Relaxed structures from a DFT study of an O vacancy in amorphous In-Ga-Zn oxide (In:Ga:Zn = 4:2:3)

They can include metastable forms and reference structures, such as a clean host or a free molecule. Learned potentials proposed many of the starting structures, and made any amorphous part.

A periodic cell (Ga16In32O95Zn24, charge +2), relaxed in HSE06:
167
Lattice="13.0016 0 0 0 13.0016 0 0 0 13.0016" pbc="T T T"
O 0.035 9.997 0.01
Ga 11.185 10.21 0.023
In 7.561 10.603 0.21
In 5.237 2.017 0.27
O 7.838 8.58 0.269
O 9.524 6.387 0.5
O 1.408 12.638 0.604
O 12.394 1.849 0.737
O 3.306 2.5 0.767
Zn 9.502 4.375 0.823
O 4.521 7.893 0.761
O 11.135 12.018 0.842
O 5.735 4.964 0.901
Ga 2.231 3.958 0.965
O 2.86 5.637 1.105
Ga 4.187 9.644 1.19
Zn 12.655 0.043 1.379
Zn 1.43 6.985 1.397
O 12.478 7.21 1.42
Ga 4.514 6.235 1.546
O 10.455 9.475 1.583
O 5.673 10.69 1.609
Zn 4.893 12.499 1.712
In 8.08 1.025 1.93
O 6.054 1.052 1.868
O 8.155 11.666 1.897
Ga 12.547 3.185 1.976
O 11.052 4.267 2.039
In 8.821 7.836 1.998
O 2.665 10.302 1.965
O 8.341 3.243 2.183
Zn 10.028 11.496 2.375
Zn 1.982 12.075 2.381
O 1.149 3.909 2.451
Ga 11.82 8.531 2.466
In 6.688 4.45 2.836
O 7.669 6.325 2.818
O 3.533 12.981 3.038
O 9.765 0.831 3.077
O 2.292 7.537 3.096
O 4.991 6.096 3.311
O 0.251 12.459 3.3
Zn 11.15 5.745 3.403
Zn 1.825 9.319 3.422
O 10.489 7.657 3.484
O 12.871 9.579 3.486
In 6.961 10.868 3.524
In 10.086 2.916 3.588
Zn 3.954 1.809 3.722
O 12.274 2.55 3.736
O 7.903 8.996 3.676
O 5.39 3.069 3.847
Ga 12.362 11.141 4.323
O 10.491 11.185 4.253
Zn 0.51 1.112 4.39
O 12.798 5.825 4.409
In 6.677 7.165 4.409
O 9.916 4.758 4.527
In 0.923 4.057 4.619
In 3.439 6.744 4.57
O 5.233 10.714 4.639
O 2.13 2.268 4.694
O 7.61 12.503 4.653
O 6.952 4.758 5.046
O 2.397 10.313 4.981
In 3.605 12.024 4.956
In 9.668 8.789 5.083
In 9.589 12.982 5.095
O 4.553 0.831 5.433
O 9.895 2.057 5.541
O 5.029 7.824 5.468
Ga 5.974 3.254 5.592
O 2.441 5.271 5.567
Ga 8.646 5.186 5.721
O 8.416 7.067 5.787
O 12.313 0.563 5.869
Zn 6.346 0.131 5.961
In 12.692 6.877 6.087
O 12.717 10.935 6.099
O 2.081 12.861 6.248
Ga 11.569 2.16 6.412
O 12.767 3.522 6.421
O 11.299 8.36 6.453
In 5.202 9.731 6.472
In 2.985 1.745 6.599
Ga 1.944 9.718 6.619
O 8.618 9.723 6.57
O 6.867 1.953 6.689
O 1.391 7.948 6.707
O 4.701 3.372 6.929
Ga 0.453 12.446 6.963
Zn 3.314 4.682 7.153
O 5.636 11.754 7.196
O 9.31 12.978 7.245
O 8.73 4.31 7.275
In 8.805 2.244 7.483
O 3.479 9.704 7.642
In 8.091 8.017 7.705
Zn 8.827 11.208 7.708
In 12.103 9.791 7.806
O 2.11 3.157 8.013
O 12.793 6.015 8.018
O 10.812 2.134 8.117
O 6.203 8.901 8.058
O 1.138 10.594 8.07
O 6.96 6.38 8.31
O 3.829 1.002 8.414
In 0.208 3.966 8.423
O 3.703 6.122 8.462
O 12.969 0.08 8.593
Ga 4.875 12.523 8.64
In 5.663 2.382 8.678
In 1.643 7.109 8.652
Zn 5.316 7.194 8.842
O 10.781 11.019 8.87
In 10.92 0.263 9.031
In 8.121 5.025 9.211
O 9.569 8.118 9.19
O 12.721 8.402 9.32
Ga 2.582 10.248 9.329
O 7.636 2.955 9.366
In 11.281 6.882 9.446
O 8.012 10.702 9.442
O 10.083 5.271 9.537
O 6.155 0.491 9.56
Zn 2.724 2.109 9.646
O 4.24 11.189 9.796
O 4.248 3.346 9.94
O 1.687 5.35 9.921
In 6.093 9.899 9.896
Ga 3.504 5.002 10
O 2.392 8.504 10.02
O 12.413 3.367 10.182
O 9.203 0.559 10.344
In 9.786 9.833 10.318
Zn 7.595 12.462 10.293
Zn 0.633 12.6 10.349
O 5.319 8.167 10.571
O 1.452 10.918 10.76
O 1.724 1.225 11.024
Zn 10.947 4.37 10.967
O 11.901 0.413 11.114
O 7.369 5.6 11.239
In 8.242 2.346 11.319
O 11.992 6.109 11.337
In 0.428 8.901 11.268
O 4.327 5.719 11.472
O 6.49 11.228 11.57
Zn 0.856 5.622 11.684
O 11.131 8.821 11.681
Zn 4.548 11.614 11.736
In 12.995 2.238 11.76
In 3.643 7.858 11.757
O 6.337 3.051 11.965
Ga 5.893 4.875 12.041
O 9.761 3.457 12.137
O 9.535 10.951 12.095
In 10.182 0.023 12.229
Zn 8.049 6.967 12.295
O 1.593 7.419 12.344
O 3.586 10.051 12.455
O 0.973 3.942 12.626
O 4.345 0.13 12.843
Zn 2.544 0.941 12.798
Zn 1.767 10.87 12.844
O 8.438 0.908 12.889
Zn 11.269 7.026 12.864

A periodic cell (Ga16In32O95Zn24, charge +2), relaxed in r2SCAN:
167
Lattice="13.0016 0 0 0 13.0016 0 0 0 13.0016" pbc="T T T"
O 0.057 9.862 0.05
In 7.541 10.745 0.196
In 5.173 1.947 0.292
O 7.856 8.685 0.267
O 1.426 12.521 0.543
O 9.658 6.224 0.664
O 4.483 7.905 0.678
O 12.507 1.76 0.786
Zn 9.476 4.293 0.836
O 3.243 2.459 0.922
O 11.102 11.974 0.894
Ga 2.244 3.982 0.978
O 5.628 5.06 1.017
Ga 4.218 9.681 1.02
O 5.568 10.912 1.09
O 2.715 5.712 1.318
O 12.678 7.056 1.373
Zn 12.681 12.914 1.403
O 10.619 9.355 1.473
Ga 4.396 6.335 1.63
O 6.003 1.089 1.935
In 8.899 7.779 1.878
In 8.052 0.996 1.972
O 8.145 11.72 2.012
Ga 12.529 3.044 2.07
O 11.015 4.087 2.127
O 8.314 3.256 2.188
O 2.899 10.23 2.158
Ga 12.01 8.445 2.336
Zn 2.079 11.986 2.29
Zn 5.124 12.401 2.261
O 1.034 4.054 2.426
Zn 1.054 6.183 2.426
Zn 9.954 11.039 2.453
In 6.739 4.538 2.809
O 7.563 6.489 2.867
O 3.409 0.095 3.043
O 9.593 0.887 3.311
O 10.679 7.522 3.331
O 0.374 12.38 3.293
Zn 11.059 5.653 3.388
O 4.788 6.354 3.435
Zn 2.024 9.182 3.43
O 8.728 9.357 3.388
O 0.05 9.526 3.398
Zn 3.936 1.924 3.592
In 10.02 2.903 3.709
O 12.344 2.381 3.816
O 5.336 3.242 3.788
O 1.844 7.367 3.788
In 7.304 10.776 3.856
O 5.616 11.921 4.081
O 12.775 5.657 4.306
Ga 12.518 11.042 4.285
O 10.709 11.222 4.274
Zn 0.619 0.943 4.49
In 6.518 7.135 4.543
O 2.184 2.344 4.629
O 9.802 4.777 4.572
O 6.216 9.177 4.613
In 0.799 3.886 4.691
In 3.333 6.601 4.919
In 9.886 8.596 4.962
In 3.673 12.166 4.989
O 6.889 4.891 5.099
O 2.979 10.061 5.191
In 9.925 12.979 5.243
O 4.576 1.074 5.423
Ga 5.925 3.308 5.541
O 7.957 12.073 5.455
Zn 6.353 0.207 5.641
O 9.987 2.111 5.688
Ga 8.597 5.269 5.818
O 8.414 7.17 5.811
O 1.896 0.005 5.937
O 2.094 5.242 5.866
O 12.17 0.372 5.96
In 0.15 6.762 5.989
O 4.849 7.361 6.09
O 0.045 10.711 6.114
O 11.602 8.164 6.159
In 4.957 9.549 6.159
O 6.931 2.012 6.514
O 12.832 3.387 6.533
Ga 1.685 9.768 6.512
In 2.958 1.816 6.557
Ga 11.619 2.064 6.606
O 9.363 9.755 6.674
O 4.919 11.583 6.745
O 1.71 7.968 6.797
O 4.716 3.471 6.937
Ga 0.558 12.364 7.055
Zn 3.209 4.619 7.309
Zn 8.508 11.41 7.318
O 9.451 0.082 7.447
O 8.668 4.4 7.39
In 8.812 2.286 7.537
In 8.178 8.274 7.681
In 11.456 9.554 7.685
O 6.093 9.044 7.864
O 1.938 10.961 7.875
O 12.893 6.01 8.008
O 2.144 3.05 8.074
Zn 5.295 7.111 8.054
O 3.791 0.958 8.349
O 10.843 2.236 8.298
Ga 4.767 12.424 8.37
In 5.668 2.307 8.545
In 0.319 3.987 8.498
O 3.797 6.03 8.53
O 7.106 6.699 8.475
O 0.048 0.15 8.591
O 6.334 0.275 8.872
In 1.761 7.197 8.89
O 9.955 8.317 8.903
O 11.04 11.091 9.014
In 10.92 0.255 9.065
O 12.891 8.482 9.139
O 8.014 10.627 9.132
In 8.024 5.111 9.322
O 7.572 2.973 9.403
In 11.424 6.849 9.379
O 3.235 8.66 9.416
Ga 2.619 10.379 9.491
Zn 2.788 2.002 9.71
O 4.314 11.221 9.711
O 1.771 5.162 9.831
O 9.987 5.466 9.757
In 6.06 9.898 9.783
O 4.329 3.23 9.957
Ga 3.613 4.907 10.045
Zn 7.603 12.45 10.077
O 12.434 3.54 10.291
In 9.749 9.999 10.254
O 9.142 0.563 10.38
Zn 0.579 12.607 10.367
O 1.299 10.842 10.688
Zn 10.728 4.12 10.781
O 1.652 1.213 11.024
O 5.8 8.307 10.996
O 11.873 0.456 11.138
O 12.254 6.54 11.325
O 1.8 7.439 11.343
In 0.14 8.74 11.269
In 8.155 2.286 11.365
O 7.337 5.677 11.352
O 6.593 11.316 11.378
O 4.341 5.703 11.525
In 3.825 7.911 11.546
O 11.05 9.02 11.548
Zn 0.959 5.606 11.595
In 12.988 2.274 11.799
Zn 4.714 11.645 11.86
Zn 7.254 7.47 11.982
O 6.369 3.099 12.137
O 9.451 11.035 12.093
O 9.784 3.293 12.169
Ga 5.907 4.894 12.179
In 10.155 0.056 12.288
O 4.299 0.408 12.271
O 3.514 10.087 12.31
O 1.056 3.976 12.585
Zn 1.696 10.806 12.673
Zn 2.52 0.906 12.793
O 8.362 0.861 12.942
Zn 11.323 6.654 12.964
Ga 11.196 10.25 12.972

A periodic cell (Ga16In32O95Zn24, charge +2), relaxed in HSE06:
167
Lattice="13.0016 0 0 0 13.0016 0 0 0 13.0016" pbc="T T T"
Zn 11.339 6.653 0
O 0.063 9.843 0.038
In 7.533 10.72 0.203
In 5.166 1.926 0.274
O 7.843 8.672 0.29
O 1.434 12.521 0.541
O 9.663 6.235 0.685
O 4.463 7.908 0.682
O 12.53 1.779 0.788
Zn 9.48 4.299 0.835
O 3.244 2.465 0.874
O 11.114 11.966 0.862
Ga 2.235 3.972 0.963
O 5.657 5.08 1.012
Ga 4.202 9.682 1.018
O 5.555 10.911 1.074
O 2.74 5.687 1.297
O 12.677 7.062 1.406
Zn 12.684 12.922 1.387
O 10.63 9.349 1.479
Ga 4.406 6.331 1.624
O 6.024 1.07 1.891
In 8.893 7.773 1.89
In 8.061 1.007 1.956
O 8.139 11.709 2.006
Ga 12.537 3.054 2.08
O 11.018 4.084 2.141
O 8.309 3.272 2.192
O 2.897 10.245 2.155
Zn 2.091 12.012 2.289
Zn 5.148 12.394 2.281
O 1.043 4.064 2.428
Zn 1.094 6.191 2.393
Ga 12.001 8.443 2.369
Zn 9.954 11.033 2.448
In 6.739 4.542 2.812
O 7.564 6.491 2.886
O 3.43 0.089 3.068
O 9.562 0.918 3.318
O 10.673 7.517 3.35
O 0.38 12.391 3.288
Zn 11.079 5.649 3.419
O 4.798 6.338 3.428
Zn 2.019 9.198 3.429
O 8.747 9.359 3.401
O 0.042 9.53 3.417
Zn 3.935 1.922 3.636
In 10.012 2.917 3.708
O 1.903 7.37 3.73
O 12.356 2.404 3.823
O 5.364 3.22 3.793
In 7.326 10.774 3.871
O 5.626 11.897 4.097
Ga 12.52 11.061 4.283
O 10.721 11.281 4.254
O 12.789 5.668 4.353
Zn 0.615 0.951 4.498
In 6.51 7.133 4.542
O 9.803 4.774 4.587
O 6.254 9.173 4.638
O 2.182 2.353 4.657
In 0.803 3.895 4.709
In 3.337 6.592 4.895
In 9.861 8.558 4.979
In 3.683 12.16 5.004
O 6.887 4.889 5.097
In 9.92 -0.001 5.233
O 2.991 10.062 5.208
O 4.573 1.059 5.442
O 7.974 12.072 5.448
Ga 5.942 3.301 5.547
Zn 6.361 0.198 5.646
O 9.997 2.116 5.683
Ga 8.588 5.262 5.82
O 8.402 7.159 5.825
O 2.124 5.241 5.854
O 1.907 0.002 5.95
O 12.182 0.392 5.959
In 0.117 6.76 6.033
O 4.836 7.372 6.065
O 0.051 10.722 6.103
O 11.582 8.167 6.175
In 4.974 9.552 6.154
O 6.944 2.003 6.508
O 12.828 3.398 6.548
Ga 1.68 9.772 6.512
In 2.959 1.802 6.569
Ga 11.619 2.072 6.611
O 9.348 9.728 6.677
O 1.667 7.975 6.804
O 4.922 11.573 6.753
O 4.737 3.453 6.943
Ga 0.552 12.363 7.046
Zn 3.23 4.609 7.299
Zn 8.535 11.401 7.316
O 9.456 0.084 7.429
O 8.639 4.388 7.386
In 8.812 2.288 7.524
In 8.171 8.265 7.692
In 11.429 9.537 7.7
O 6.09 9.034 7.865
O 1.929 10.953 7.879
O 12.882 6.012 8.029
Zn 5.303 7.098 8.026
O 2.146 3.052 8.065
O 10.822 2.227 8.292
O 3.789 0.955 8.353
Ga 4.762 12.423 8.371
In 0.338 4 8.497
O 3.803 6.027 8.518
O 7.111 6.693 8.478
O 0.015 0.124 8.582
In 5.671 2.306 8.554
O 6.318 0.283 8.877
In 1.753 7.206 8.889
O 9.943 8.319 8.917
O 11 11.088 8.988
In 10.903 0.254 9.055
O 8.004 10.616 9.136
O 12.875 8.472 9.15
In 8.022 5.107 9.321
O 7.568 2.975 9.408
In 11.412 6.858 9.401
O 3.203 8.655 9.43
Ga 2.613 10.38 9.491
Zn 2.792 2.011 9.706
O 9.988 5.459 9.713
O 4.319 11.203 9.695
O 1.781 5.184 9.82
In 6.054 9.892 9.779
O 4.328 3.242 9.942
Ga 3.623 4.922 10.035
Zn 7.587 12.442 10.074
O 12.448 3.528 10.273
In 9.741 10.01 10.254
O 9.13 0.556 10.38
Zn 0.564 12.618 10.359
Zn 10.734 4.111 10.734
O 1.301 10.855 10.685
O 1.634 1.231 11.015
O 5.779 8.321 11.002
O 11.853 0.469 11.133
O 7.324 5.678 11.342
O 12.236 6.544 11.337
In 0.139 8.736 11.266
In 8.163 2.295 11.365
O 1.793 7.445 11.356
O 6.595 11.296 11.383
O 4.35 5.703 11.518
O 11.06 9.056 11.529
Zn 0.952 5.609 11.581
In 3.812 7.912 11.552
In 12.98 2.28 11.796
Zn 4.726 11.631 11.877
Zn 7.225 7.472 11.986
O 6.365 3.085 12.141
O 9.766 3.34 12.138
O 9.43 11.021 12.095
Ga 5.909 4.882 12.175
In 10.145 0.023 12.266
O 4.298 0.4 12.251
O 3.507 10.079 12.308
O 1.034 3.983 12.585
Zn 1.689 10.805 12.667
Zn 2.519 0.901 12.765
O 8.415 0.898 12.946
Ga 11.209 10.237 12.978

A periodic cell (Ga16In32O95Zn24), relaxed in r2SCAN:
167
Lattice="13.0016 0 0 0 13.0016 0 0 0 13.0016" pbc="T T T"
O 8.552 1.008 0.075
In 5.18 1.893 0.225
O 7.853 8.645 0.248
In 7.519 10.702 0.302
Zn 9.994 4.425 0.4
O 9.689 6.29 0.571
O 1.491 12.535 0.679
O 12.373 1.698 0.803
O 3.274 2.473 0.806
O 4.505 7.873 0.84
O 11.179 11.935 0.941
O 5.676 4.984 1.019
Ga 2.204 3.916 1.064
Zn 1.325 6.755 1.099
Ga 4.231 9.663 1.221
O 12.536 7.165 1.28
O 2.786 5.613 1.472
O 10.672 9.388 1.547
O 5.68 10.734 1.515
Zn 12.736 12.894 1.475
Ga 4.496 6.252 1.697
O 6.029 0.979 1.807
In 8.855 7.724 1.899
O 8.183 11.729 2.046
In 8.067 0.979 2.087
Ga 12.493 2.965 2.111
O 11.002 4.068 2.056
O 2.805 10.092 2.276
Zn 5.077 12.423 2.343
Zn 2.07 11.862 2.417
O 8.245 3.088 2.512
O 1.095 3.721 2.498
Ga 11.963 8.398 2.469
Zn 9.988 11.096 2.473
In 6.74 4.482 2.881
O 7.513 6.479 2.9
O 3.368 0.082 3.119
Zn 11.111 5.617 3.33
O 9.683 0.795 3.377
O 10.603 7.485 3.374
O 8.583 9.308 3.369
O 0.342 12.304 3.388
O 4.817 6.183 3.484
O 0.121 9.347 3.54
Zn 3.847 1.917 3.745
Zn 2.135 8.971 3.672
In 9.999 2.877 3.771
O 5.32 3.142 3.844
O 12.245 2.388 3.88
In 7.176 10.751 3.856
O 5.63 12.07 4.175
O 12.809 5.7 4.281
O 10.705 11.062 4.311
Ga 12.536 10.911 4.362
Zn 0.528 0.935 4.559
O 9.922 4.781 4.637
In 6.429 7.155 4.575
O 2.109 2.302 4.73
In 0.851 3.944 4.653
In 3.127 6.847 4.673
O 6.077 9.219 4.742
In 9.777 8.69 4.957
O 6.949 4.799 5.088
In 3.644 12.202 5.097
O 2.87 10.215 5.23
In 9.939 12.922 5.296
O 7.986 12.014 5.489
O 4.475 1.121 5.581
Ga 5.954 3.253 5.576
Zn 6.328 0.145 5.743
O 2.214 5.268 5.738
O 9.98 2.107 5.786
Ga 8.621 5.262 5.798
O 8.357 7.162 5.806
O 1.797 0.017 6.035
O 12.057 0.364 6.011
In 12.843 6.739 5.996
O 4.8 7.243 6.043
O 11.347 8.11 6.232
O 12.925 10.673 6.197
In 4.811 9.494 6.369
O 6.913 1.909 6.534
O 12.924 3.291 6.581
O 1.386 7.973 6.608
In 2.824 1.79 6.684
Ga 11.602 2.079 6.716
Ga 1.791 9.792 6.702
O 9.348 9.784 6.75
O 4.979 11.652 6.82
O 4.933 3.604 7.07
Zn 3.422 4.753 7.1
Ga 0.431 12.346 7.119
O 8.652 4.385 7.384
Zn 8.462 11.403 7.382
O 9.426 0.085 7.533
In 8.74 2.261 7.544
In 8.232 8.229 7.691
In 11.485 9.579 7.702
O 12.787 5.966 7.945
Zn 5.414 7.052 7.909
O 6.234 9.022 7.89
O 3.285 9.199 7.866
O 1.57 11.078 8.028
O 2.341 3.22 8.127
O 10.736 2.31 8.45
In 0.513 4.093 8.449
O 3.772 0.985 8.481
O 3.832 6.146 8.488
O 7.149 6.679 8.541
Ga 4.787 12.454 8.458
O 12.923 0.353 8.562
In 5.666 2.345 8.641
In 1.911 7.365 8.575
O 6.314 0.325 9.037
O 9.92 8.294 8.99
O 12.835 8.478 9.101
O 11.057 11.068 9.112
In 10.853 0.212 9.152
O 8.037 10.681 9.258
O 7.618 2.959 9.447
In 8.059 5.088 9.354
In 11.413 6.815 9.352
Ga 2.633 10.363 9.405
O 4.397 11.113 9.704
Zn 2.858 2.118 9.842
O 10.038 5.363 9.751
O 1.815 5.469 9.816
In 6.135 9.838 9.822
O 4.375 3.363 10.046
Zn 10.753 3.634 10.003
Ga 3.638 5.048 10.006
O 2.362 8.66 10.228
Zn 7.575 12.432 10.219
O 12.646 3.664 10.253
In 9.783 9.942 10.341
Zn 0.673 12.829 10.263
O 9.13 0.527 10.488
O 1.759 11.376 10.711
O 5.643 8.284 11.024
O 11.87 0.518 11.143
O 1.613 1.435 11.092
O 12.325 6.61 11.236
In 0.338 8.569 11.233
In 8.261 2.304 11.429
O 7.323 5.665 11.369
Zn 0.845 5.459 11.505
O 6.557 11.28 11.516
O 4.34 5.724 11.567
O 11.017 8.856 11.682
Zn 4.599 11.618 11.742
In 12.855 2.36 11.85
In 3.712 7.888 11.797
O 10.078 3.255 11.876
Zn 7.141 7.464 11.975
O 6.429 3.062 12.13
O 4.259 0.4 12.165
Ga 5.896 4.844 12.17
O 9.514 11.015 12.158
O 1.757 7.253 12.303
In 10.231 0.052 12.384
O 3.591 10.098 12.511
Zn 1.764 10.932 12.594
O 0.922 4.016 12.737
Zn 11.159 7.083 12.712
Zn 2.488 0.904 12.785
O 0.108 9.972 12.762
Ga 11.259 10.217 12.996

A periodic cell (Ga16In32O95Zn24), relaxed in HSE06:
167
Lattice="13.0016 0 0 0 13.0016 0 0 0 13.0016" pbc="T T T"
O 8.579 1.021 0.072
In 5.175 1.886 0.235
O 7.837 8.641 0.274
In 7.506 10.688 0.312
Zn 9.968 4.428 0.428
O 9.69 6.302 0.592
O 1.499 12.529 0.677
O 12.414 1.721 0.8
O 3.275 2.487 0.783
O 4.48 7.875 0.841
O 11.185 11.944 0.908
O 5.687 5.001 1.024
Ga 2.197 3.919 1.062
Zn 1.336 6.768 1.071
Ga 4.214 9.667 1.217
O 12.554 7.201 1.278
O 2.786 5.613 1.461
O 10.684 9.406 1.548
O 5.658 10.744 1.476
Zn 12.74 12.902 1.456
Ga 4.492 6.253 1.694
O 6.047 0.98 1.798
In 8.843 7.718 1.91
O 8.177 11.717 2.043
In 8.074 0.994 2.068
Ga 12.497 2.975 2.118
O 11.003 4.068 2.068
O 2.803 10.095 2.281
Zn 2.079 11.875 2.42
Zn 5.112 12.419 2.36
O 8.241 3.103 2.505
O 1.098 3.73 2.504
Ga 11.958 8.409 2.475
Zn 9.997 11.112 2.458
In 6.737 4.482 2.891
O 7.51 6.479 2.916
O 3.393 0.065 3.141
O 9.652 0.82 3.381
Zn 11.113 5.612 3.364
O 10.603 7.483 3.368
O 8.594 9.296 3.391
O 0.347 12.311 3.383
O 4.818 6.198 3.478
O 0.111 9.361 3.541
Zn 2.131 8.98 3.683
Zn 3.845 1.911 3.775
In 9.992 2.883 3.769
O 12.242 2.395 3.876
O 5.325 3.138 3.855
In 7.215 10.751 3.897
O 5.654 12.053 4.189
O 12.801 5.686 4.333
O 10.714 11.119 4.294
Ga 12.534 10.925 4.361
Zn 0.519 0.935 4.564
O 9.9 4.771 4.641
In 6.425 7.165 4.568
O 2.099 2.296 4.747
In 0.857 3.942 4.664
In 3.136 6.837 4.67
O 6.105 9.224 4.766
In 9.766 8.643 4.967
O 6.943 4.794 5.087
In 3.663 12.194 5.107
O 2.888 10.217 5.249
In 9.945 12.939 5.284
O 8.012 12.017 5.494
O 4.468 1.11 5.598
Ga 5.963 3.248 5.583
Zn 6.342 0.144 5.743
O 2.247 5.251 5.723
O 9.984 2.105 5.782
Ga 8.606 5.25 5.805
O 8.354 7.148 5.819
O 12.06 0.369 6.009
In 12.839 6.741 6.027
O 4.812 7.249 6.033
O 1.807 0.003 6.05
O 11.36 8.126 6.218
O 12.925 10.674 6.194
In 4.825 9.49 6.377
O 6.929 1.904 6.52
O 12.925 3.276 6.585
In 2.814 1.768 6.689
Ga 11.599 2.074 6.718
O 1.372 7.967 6.654
Ga 1.8 9.784 6.705
O 9.341 9.754 6.742
O 4.986 11.645 6.829
O 4.951 3.592 7.081
Zn 3.428 4.731 7.108
Ga 0.43 12.332 7.114
O 8.629 4.37 7.385
Zn 8.504 11.391 7.383
O 9.434 0.092 7.529
In 8.742 2.261 7.535
In 8.23 8.221 7.697
In 11.484 9.565 7.704
O 12.713 5.929 7.936
Zn 5.433 7.036 7.893
O 6.239 9.011 7.901
O 3.297 9.196 7.865
O 1.56 11.055 8.031
O 2.324 3.21 8.113
O 10.729 2.305 8.446
In 0.504 4.097 8.436
O 3.772 0.983 8.478
O 3.847 6.14 8.485
O 7.164 6.667 8.538
Ga 4.792 12.46 8.456
O 12.9 0.321 8.556
In 1.973 7.387 8.582
In 5.665 2.35 8.651
O 6.304 0.339 9.045
O 9.916 8.291 8.986
In 10.843 0.214 9.147
O 12.815 8.465 9.105
O 11.027 11.062 9.086
O 8.034 10.667 9.264
In 8.059 5.081 9.358
In 11.401 6.81 9.356
Ga 2.637 10.379 9.407
O 7.607 2.963 9.454
O 10.032 5.356 9.724
O 4.411 11.111 9.693
Zn 2.855 2.121 9.828
O 1.82 5.487 9.785
In 6.133 9.835 9.82
O 4.364 3.37 10.03
Zn 10.757 3.637 10.015
Ga 3.641 5.057 10.005
O 12.655 3.655 10.245
O 2.36 8.678 10.224
Zn 7.57 12.424 10.213
In 9.786 9.938 10.331
Zn 0.664 12.842 10.261
O 9.119 0.53 10.487
O 1.796 11.421 10.701
O 5.633 8.3 11.029
O 11.854 0.543 11.138
O 1.614 1.443 11.091
O 12.31 6.609 11.236
In 0.325 8.549 11.212
In 8.251 2.306 11.432
O 7.306 5.667 11.367
Zn 0.835 5.456 11.473
O 6.565 11.264 11.52
O 4.344 5.727 11.562
O 10.987 8.849 11.68
Zn 4.609 11.607 11.747
In 12.874 2.366 11.848
In 3.708 7.899 11.799
O 10.028 3.292 11.871
Zn 7.123 7.467 11.984
O 6.415 3.053 12.141
O 9.516 11.011 12.143
O 4.272 0.386 12.195
Ga 5.894 4.84 12.177
O 1.758 7.254 12.271
In 10.22 0.037 12.359
O 3.577 10.09 12.507
Zn 1.752 10.936 12.572
O 0.928 4.028 12.726
Zn 11.16 7.098 12.73
O 0.09 9.983 12.685
Zn 2.496 0.898 12.775
Ga 11.25 10.214 12.981
